Relaxed structures from a DFT study of these cases:
- bis(ethylcyclopentadienyl)ruthenium adsorbed on a full inhibitor layer of CF3COOH (bound by CF3COOH → C2O2F3* + ½ H2; 6.1 per nm²) on bare Cu(111)
- bis(ethylcyclopentadienyl)ruthenium adsorbed on a full inhibitor layer of CF3COOH (bound by CF3COOH → C2O2F3* + ½ H2; 6.1 per nm²), less one molecule per cell, on bare Cu(111)
- the reaction Ru(EtCp)2 → C14H17Ru* + H* (by C-H scission; Ru(EtCp)2 = bis(ethylcyclopentadienyl)ruthenium) at a full inhibitor layer of CF3COOH (bound by CF3COOH → C2O2F3* + ½ H2; 6.1 per nm²), less one molecule per cell, on bare Cu(111)
- the reaction Ru(EtCp)2 → Ru(EtCp)* + EtCp* (Ru(EtCp)2 = bis(ethylcyclopentadienyl)ruthenium) at a full inhibitor layer of CF3COOH (bound by CF3COOH → C2O2F3* + ½ H2; 6.1 per nm²), less one molecule per cell, on bare Cu(111)

They can include metastable forms and reference structures, such as a clean host or a free molecule. Learned potentials proposed many of the starting structures, and made any amorphous part.

A slab (C30Cu108F24H18O16Ru), relaxed in r2SCAN+rVV10 with the first 54 atoms held:
197
Lattice="13.0813 0 0 -6.5407 11.3288 0 0 0 30" pbc="T T F"
Cu 2.907 0 6
Cu 7.267 0 6
Cu 11.628 0 6
Cu 0.727 1.259 6
Cu 5.087 1.259 6
Cu 9.448 1.259 6
Cu -1.454 2.518 6
Cu 2.907 2.518 6
Cu 7.267 2.518 6
Cu 0.727 3.776 6
Cu 5.087 3.776 6
Cu 9.448 3.776 6
Cu -1.454 5.035 6
Cu 2.907 5.035 6
Cu 7.267 5.035 6
Cu -3.634 6.294 6
Cu 0.727 6.294 6
Cu 5.087 6.294 6
Cu -1.454 7.553 6
Cu 2.907 7.553 6
Cu 7.267 7.553 6
Cu -3.634 8.811 6
Cu 0.727 8.811 6
Cu 5.087 8.811 6
Cu -5.814 10.07 6
Cu -1.453 10.07 6
Cu 2.907 10.07 6
Cu 1.454 0 8.056
Cu 5.814 0 8.056
Cu 10.174 0 8.056
Cu -0.727 1.259 8.056
Cu 3.634 1.259 8.056
Cu 7.994 1.259 8.056
Cu 1.454 2.518 8.056
Cu 5.814 2.518 8.056
Cu 10.174 2.518 8.056
Cu -0.727 3.776 8.056
Cu 3.634 3.776 8.056
Cu 7.994 3.776 8.056
Cu -2.907 5.035 8.056
Cu 1.454 5.035 8.056
Cu 5.814 5.035 8.056
Cu -0.727 6.294 8.056
Cu 3.634 6.294 8.056
Cu 7.994 6.294 8.056
Cu -2.907 7.553 8.056
Cu 1.454 7.553 8.056
Cu 5.814 7.553 8.056
Cu -5.087 8.811 8.056
Cu -0.727 8.811 8.056
Cu 3.634 8.811 8.056
Cu -2.907 10.07 8.056
Cu 1.454 10.07 8.056
Cu 5.814 10.07 8.056
Cu 6.552 1.242 10.099
Cu 2.154 1.256 10.109
Cu 10.884 1.276 10.121
Cu -0.013 2.489 10.143
Cu 4.352 2.51 10.084
Cu 8.705 2.496 10.138
Cu 2.172 3.749 10.126
Cu 6.533 3.765 10.117
Cu 10.897 3.76 10.087
Cu -0.009 5.011 10.125
Cu 4.349 5.031 10.082
Cu 8.713 5.055 10.135
Cu -2.201 6.28 10.108
Cu 6.543 6.264 10.075
Cu -0.004 7.531 10.119
Cu 4.319 7.543 10.079
Cu 8.737 7.517 10.055
Cu -2.172 8.808 10.115
Cu 6.526 8.8 10.082
Cu -4.381 10.033 10.077
Cu 0.001 10.044 10.139
Cu 4.338 10.048 10.089
Cu -2.175 11.301 10.066
Cu 2.177 11.315 10.147
Cu 6.546 11.308 10.097
Cu 2.16 6.271 10.152
Cu 2.162 8.799 10.17
Cu 5.062 1.227 12.036
Cu 5.117 6.301 12.035
Cu 7.331 7.503 12.029
Cu -3.647 11.264 12.025
Cu 5.082 11.318 12.038
Cu 0.763 3.74 12.142
Cu 5.066 3.785 12.105
Cu 9.436 3.819 12.079
Cu 2.929 5 12.141
Cu -1.539 5.052 12.11
Cu -1.491 7.521 12.117
Cu -3.653 8.763 12.099
Cu 5.091 8.808 12.074
Cu 0.7 11.305 12.136
Cu 0.696 1.194 12.193
Cu 9.444 1.287 12.206
Cu 2.917 2.402 12.155
Cu 7.217 2.506 12.155
Cu 11.606 2.55 12.192
Cu 7.282 5.034 12.167
Cu 0.673 6.231 12.179
Cu 2.879 7.496 12.191
Cu 0.687 8.769 12.195
Cu -1.53 10.042 12.187
Cu 2.926 10.049 12.181
Cu 7.256 10.02 12.155
Cu -3.562 6.333 12.726
H 8.556 7.703 13.089
O 5.376 7.546 13.722
O 4.121 4.383 13.934
O 3.313 2.297 14.145
O 6.984 2.667 14.121
O -1.381 3.124 14.101
O 0.801 3.674 14.109
O 7.371 4.881 14.147
O 0.525 6.33 14.144
O -5.618 10.031 14.133
O 3.374 10.199 14.107
O -1.557 10.436 14.145
O 0.522 11.303 14.068
O 0.664 0.935 14.176
O 9.663 1.11 14.171
O 3.204 7.333 14.228
O 0.641 8.571 14.169
C 4.394 7.437 14.532
C 3.73 3.373 14.6
C -2.84 6.609 14.639
H -2.005 7.314 14.646
C -0.506 10.905 14.647
C -0.292 3.429 14.652
C 7.327 3.739 14.661
C 0.637 7.442 14.704
C -5.62 11.154 14.687
C 3.337 11.32 14.676
H -2.469 5.617 14.89
H -4.3 8.089 15.296
H 8.256 6.43 15.505
C -3.964 7.087 15.575
F 9.257 3.663 15.937
C 4.856 7.406 15.996
C 3.84 3.536 16.132
C 7.913 3.623 16.083
C -5.129 11.165 16.149
F -3.78 11.156 16.115
C -0.37 3.593 16.184
F 5.614 6.311 16.167
C 0.724 7.421 16.245
F 5.614 8.476 16.249
C -0.5 11.08 16.178
C 3.739 11.287 16.167
F 5.093 11.312 16.212
F -0.933 4.786 16.446
F 5.357 0.862 16.49
F 5.141 3.578 16.476
F 3.289 4.687 16.513
F 7.594 2.491 16.686
F -1.135 2.657 16.744
F 1.353 6.338 16.686
F -0.52 7.412 16.749
F 1.347 8.5 16.711
F 0.735 11.198 16.659
F 1.023 0.91 16.821
F 3.271 2.541 16.791
F 0.825 3.57 16.759
F -5.527 10.08 16.814
F -1.088 10.052 16.791
F 3.345 10.169 16.77
F 9.826 0.995 16.852
F 7.556 4.637 16.875
F 3.86 7.374 16.868
C -3.426 7.141 16.985
H -3.269 9.335 17.314
H 9.942 5.005 17.617
C -3.099 8.343 17.686
C -3.035 6.052 17.836
H 5.882 6.181 18.44
H 6.146 8.857 18.697
C -2.473 8.009 18.919
C -2.428 6.585 19.009
Ru 8.582 7.232 18.956
C 6.451 6.695 19.196
C 6.6 8.111 19.33
H -4.341 10.579 19.279
H -6.047 10.978 19.447
H -2.096 8.708 19.65
H -2.017 6.008 19.823
C -5.122 10.819 20.002
C 7.214 6.065 20.216
H 7.311 5.002 20.373
H 1.678 0.431 20.49
C 7.449 8.371 20.452
C 7.833 7.096 20.987
C -5.268 9.702 21.028
H -4.341 9.592 21.598
H 8.484 6.95 21.836
H 7.042 9.978 21.757

A slab (C30Cu108F24H18O16Ru), relaxed in r2SCAN+rVV10 with the first 54 atoms held:
197
Lattice="13.0813 0 0 -6.5407 11.3288 0 0 0 30" pbc="T T F"
Cu 2.907 0 6
Cu 7.267 0 6
Cu 11.628 0 6
Cu 0.727 1.259 6
Cu 5.087 1.259 6
Cu 9.448 1.259 6
Cu -1.454 2.518 6
Cu 2.907 2.518 6
Cu 7.267 2.518 6
Cu 0.727 3.776 6
Cu 5.087 3.776 6
Cu 9.448 3.776 6
Cu -1.454 5.035 6
Cu 2.907 5.035 6
Cu 7.267 5.035 6
Cu -3.634 6.294 6
Cu 0.727 6.294 6
Cu 5.087 6.294 6
Cu -1.454 7.553 6
Cu 2.907 7.553 6
Cu 7.267 7.553 6
Cu -3.634 8.811 6
Cu 0.727 8.811 6
Cu 5.087 8.811 6
Cu -5.814 10.07 6
Cu -1.453 10.07 6
Cu 2.907 10.07 6
Cu 1.454 0 8.056
Cu 5.814 0 8.056
Cu 10.174 0 8.056
Cu -0.727 1.259 8.056
Cu 3.634 1.259 8.056
Cu 7.994 1.259 8.056
Cu 1.454 2.518 8.056
Cu 5.814 2.518 8.056
Cu 10.174 2.518 8.056
Cu -0.727 3.776 8.056
Cu 3.634 3.776 8.056
Cu 7.994 3.776 8.056
Cu -2.907 5.035 8.056
Cu 1.454 5.035 8.056
Cu 5.814 5.035 8.056
Cu -0.727 6.294 8.056
Cu 3.634 6.294 8.056
Cu 7.994 6.294 8.056
Cu -2.907 7.553 8.056
Cu 1.454 7.553 8.056
Cu 5.814 7.553 8.056
Cu -5.087 8.811 8.056
Cu -0.727 8.811 8.056
Cu 3.634 8.811 8.056
Cu -2.907 10.07 8.056
Cu 1.454 10.07 8.056
Cu 5.814 10.07 8.056
Cu 6.55 1.242 10.099
Cu 2.15 1.267 10.119
Cu 10.893 1.26 10.138
Cu -0.014 2.493 10.146
Cu 4.339 2.496 10.068
Cu 8.71 2.504 10.127
Cu 2.169 3.761 10.148
Cu 6.551 3.766 10.084
Cu 10.899 3.756 10.086
Cu -0.005 5.014 10.124
Cu 4.333 5.029 10.088
Cu 8.714 5.064 10.14
Cu -2.201 6.285 10.102
Cu 6.535 6.263 10.08
Cu -4.343 7.521 10.054
Cu -0.003 7.53 10.12
Cu 4.319 7.534 10.078
Cu -2.171 8.809 10.114
Cu 6.536 8.798 10.075
Cu -4.381 10.043 10.076
Cu -0.001 10.044 10.139
Cu 4.352 10.045 10.084
Cu -2.179 11.3 10.066
Cu 2.174 11.321 10.13
Cu 6.527 11.311 10.128
Cu 2.167 6.266 10.176
Cu 2.158 8.796 10.157
Cu 5.06 1.227 12.038
Cu 5.087 3.752 12.024
Cu 7.34 7.487 12.028
Cu 5.115 8.754 12.045
Cu -3.648 11.281 12.029
Cu 7.21 2.506 12.142
Cu 0.73 3.743 12.149
Cu 9.439 3.832 12.08
Cu -1.536 5.059 12.098
Cu 5.104 6.253 12.061
Cu -1.49 7.527 12.117
Cu -3.649 8.767 12.096
Cu 2.914 10.047 12.132
Cu 7.269 10.008 12.148
Cu 0.71 11.3 12.139
Cu 5.066 11.287 12.112
Cu 0.703 1.195 12.2
Cu 9.408 1.317 12.179
Cu 2.93 2.441 12.174
Cu 11.591 2.544 12.19
Cu 2.949 4.998 12.218
Cu 7.27 5.019 12.173
Cu 0.679 6.239 12.178
Cu 2.881 7.54 12.192
Cu 0.683 8.776 12.207
Cu -1.531 10.052 12.181
Cu -3.558 6.328 12.726
H 8.567 7.702 13.087
O 5.385 7.523 13.721
O 4.097 10.576 13.863
O 3.337 2.486 14.121
O 6.961 2.64 14.107
O -1.429 2.944 14.141
O 0.704 3.656 14.106
O 0.59 6.314 14.136
O -5.643 10 14.128
O -1.561 10.501 14.123
O 0.559 11.264 14.078
O 0.707 0.912 14.181
O 9.543 1.183 14.186
O 3.444 4.739 14.155
O 7.338 4.856 14.156
O 3.206 7.621 14.229
O 0.568 8.558 14.192
C 4.397 7.531 14.531
C 10.13 0.176 14.583
C -2.836 6.576 14.64
C -0.493 10.909 14.644
C -0.358 3.332 14.667
C 3.457 3.599 14.68
C 7.299 3.708 14.658
H -2.007 7.288 14.651
C 0.631 7.422 14.711
C -5.613 11.119 14.687
H -2.455 5.588 14.894
H -4.31 8.04 15.302
H 8.261 6.376 15.506
C -3.966 7.04 15.579
F 9.225 3.636 15.946
C 4.848 7.393 15.992
C 7.88 3.583 16.082
F 5.533 6.246 16.113
C -5.113 11.117 16.145
F -3.766 11.116 16.101
C 3.794 11.275 16.093
C -0.402 3.516 16.197
C 3.762 3.555 16.197
C -0.504 11.036 16.18
F 5.105 3.515 16.347
C 0.715 7.37 16.253
F 5.673 8.399 16.297
F 3.284 10.091 16.444
F 5.115 11.236 16.353
F 5.336 0.794 16.528
F -0.961 4.712 16.455
F 7.567 2.444 16.673
F 0.808 3.506 16.743
F 1.364 6.288 16.666
F 1.316 8.447 16.75
F -1.09 9.974 16.741
F 0.721 11.146 16.681
F 1.037 0.855 16.831
F 9.789 0.889 16.839
F 3.258 2.477 16.78
F -1.15 2.587 16.793
F 3.324 4.634 16.834
F -0.528 7.326 16.754
F -5.501 10.026 16.805
F 7.51 4.589 16.879
F 3.847 7.385 16.858
C -3.429 7.094 16.991
H -3.26 9.288 17.32
H 9.916 4.956 17.629
C -3.098 8.295 17.692
C -3.052 6.003 17.845
H 5.864 6.184 18.402
H 6.16 8.854 18.694
C -2.482 7.958 18.93
C -2.448 6.532 19.021
Ru 8.57 7.193 18.953
C 6.433 6.683 19.169
C 6.599 8.096 19.321
H -4.302 10.522 19.3
H -6.003 10.948 19.454
H -2.11 8.655 19.664
H -2.051 5.954 19.841
C -5.085 10.772 20.017
C 7.181 6.032 20.188
H 7.265 4.966 20.331
H 1.724 0.379 20.51
C 7.443 8.332 20.451
C 7.807 7.046 20.975
C -5.258 9.654 21.038
H -4.339 9.528 21.616
H 8.455 6.882 21.824
H 7.048 9.939 21.76

A slab (C30Cu108F24H18O16Ru), relaxed in r2SCAN+rVV10 with the first 54 atoms held:
197
Lattice="13.0813 0 0 -6.5407 11.3288 0 0 0 30" pbc="T T F"
Cu 2.907 0 6
Cu 7.267 0 6
Cu 11.628 0 6
Cu 0.727 1.259 6
Cu 5.087 1.259 6
Cu 9.448 1.259 6
Cu -1.454 2.518 6
Cu 2.907 2.518 6
Cu 7.267 2.518 6
Cu 0.727 3.776 6
Cu 5.087 3.776 6
Cu 9.448 3.776 6
Cu -1.454 5.035 6
Cu 2.907 5.035 6
Cu 7.267 5.035 6
Cu -3.634 6.294 6
Cu 0.727 6.294 6
Cu 5.087 6.294 6
Cu -1.454 7.553 6
Cu 2.907 7.553 6
Cu 7.267 7.553 6
Cu -3.634 8.811 6
Cu 0.727 8.811 6
Cu 5.087 8.811 6
Cu -5.814 10.07 6
Cu -1.453 10.07 6
Cu 2.907 10.07 6
Cu 1.454 0 8.056
Cu 5.814 0 8.056
Cu 10.174 0 8.056
Cu -0.727 1.259 8.056
Cu 3.634 1.259 8.056
Cu 7.994 1.259 8.056
Cu 1.454 2.518 8.056
Cu 5.814 2.518 8.056
Cu 10.174 2.518 8.056
Cu -0.727 3.776 8.056
Cu 3.634 3.776 8.056
Cu 7.994 3.776 8.056
Cu -2.907 5.035 8.056
Cu 1.454 5.035 8.056
Cu 5.814 5.035 8.056
Cu -0.727 6.294 8.056
Cu 3.634 6.294 8.056
Cu 7.994 6.294 8.056
Cu -2.907 7.553 8.056
Cu 1.454 7.553 8.056
Cu 5.814 7.553 8.056
Cu -5.087 8.811 8.056
Cu -0.727 8.811 8.056
Cu 3.634 8.811 8.056
Cu -2.907 10.07 8.056
Cu 1.454 10.07 8.056
Cu 5.814 10.07 8.056
Cu 2.155 1.259 10.142
Cu 6.543 1.252 10.099
Cu 10.88 1.265 10.126
Cu -0.022 2.48 10.142
Cu 4.338 2.527 10.113
Cu 8.702 2.489 10.135
Cu 2.161 3.735 10.12
Cu 10.902 3.758 10.083
Cu 0.002 5.024 10.102
Cu 4.355 5.007 10.077
Cu 8.708 5.026 10.094
Cu -2.177 6.3 10.1
Cu 2.155 6.28 10.081
Cu 6.559 6.271 10.118
Cu -0.03 7.532 10.086
Cu 8.711 7.53 10.104
Cu 4.365 7.557 10.082
Cu -2.167 8.779 10.105
Cu 2.155 8.81 10.098
Cu 6.541 8.797 10.135
Cu -4.359 10.039 10.082
Cu -0.019 10.047 10.1
Cu 4.349 10.043 10.104
Cu -2.188 11.302 10.071
Cu 2.167 11.321 10.133
Cu 6.55 11.302 10.105
Cu 6.519 3.771 10.156
Cu 5.044 1.254 12.036
Cu 5.086 6.272 12.042
Cu 0.714 3.786 12.123
Cu 9.45 3.802 12.066
Cu 2.895 5.042 12.058
Cu -1.488 5.063 12.058
Cu -3.577 6.302 12.139
Cu 0.707 6.279 12.131
Cu 2.939 7.511 12.055
Cu -3.614 8.731 12.08
Cu 0.678 8.78 12.082
Cu -5.761 10.038 12.141
Cu -1.541 10.025 12.108
Cu 2.899 10.017 12.122
Cu -3.639 11.297 12.067
Cu 0.659 11.282 12.122
Cu 5.084 11.312 12.052
Cu 0.676 1.223 12.212
Cu 9.434 1.244 12.207
Cu 2.892 2.467 12.236
Cu 7.228 2.492 12.164
Cu 11.568 2.546 12.202
Cu 5.034 3.8 12.218
Cu 7.3 5.023 12.205
Cu 7.316 7.502 12.183
Cu 5.118 8.793 12.179
O 0.245 7.573 13.632
O 0.582 3.707 14.049
O 0.36 11.09 14.048
O 7.222 2.605 14.139
O 2.888 10.07 14.064
O -5.178 10.193 14.069
O -1.713 10.204 14.071
O 0.458 0.914 14.226
O 9.598 0.985 14.172
O 3.102 2.407 14.247
O -1.552 3.007 14.174
O 4.7 3.988 14.199
O 7.799 4.777 14.204
O 7.123 7.411 14.238
O 5.297 8.696 14.182
F 3.017 7.462 14.566
C -0.704 10.732 14.596
C -0.462 3.38 14.652
C 7.588 3.637 14.717
C 6.08 7.925 14.746
C -5.612 11.192 14.696
C 3.018 11.165 14.657
C 3.877 3.234 14.773
F 1.806 5.702 14.823
C 0.685 7.801 14.839
Cu 8.855 6.681 14.908
C 1.933 6.973 15.216
H -1.785 6.608 15.508
O 0.222 8.575 15.641
F 5.059 6.205 15.919
H -3.077 8.955 15.882
F 5.339 1.172 15.958
C -0.828 11.209 16.044
C 5.658 7.388 16.129
C 7.947 3.514 16.203
C -0.344 3.565 16.178
C -2.618 6.758 16.186
C -5.51 11.049 16.23
C 3.303 11.035 16.167
C 3.816 3.392 16.324
F 9.284 3.406 16.268
F 4.64 10.92 16.304
F -0.416 4.894 16.442
F 2.187 7 16.513
C -3.226 8.06 16.466
F 0.826 3.147 16.635
F 7.069 9.855 16.607
F -4.222 11.071 16.595
F 3.101 4.475 16.654
F 2.742 9.947 16.695
F -1.754 10.571 16.745
F 0.32 11.156 16.713
F 7.423 2.463 16.803
F 5.041 3.571 16.832
F 4.813 8.189 16.756
F 0.391 0.661 16.9
F 9.46 0.765 16.871
F 3.262 2.34 16.92
F -1.312 2.956 16.858
F 7.575 4.613 16.877
F 6.706 7.167 16.928
C -2.946 5.906 17.317
H -2.635 4.887 17.443
C -3.955 7.944 17.689
H 0.958 8.267 17.913
H -4.562 8.715 18.133
C 9.251 6.607 18.188
Ru -1.897 7.557 18.225
C 0.208 8.133 18.672
H -0.651 10.179 18.827
H 8.931 3.923 19.075
H 7.473 5.926 19.1
C -0.662 9.15 19.143
H 0.357 5.958 19.185
C -0.123 6.914 19.332
H -3.393 10.475 19.252
C 8.529 6.037 19.369
C 9.071 4.692 19.836
H 10.139 4.747 20.055
C -1.556 8.58 20.101
H 4.317 0.013 20.242
H 8.555 6.763 20.187
C -1.209 7.189 20.218
C -3.043 10.622 20.276
H 8.554 4.361 20.737
H -1.697 6.48 20.87
C -2.595 9.305 20.898
H -3.851 11.068 20.855
H -3.454 8.644 21.047
H -2.187 9.494 21.899
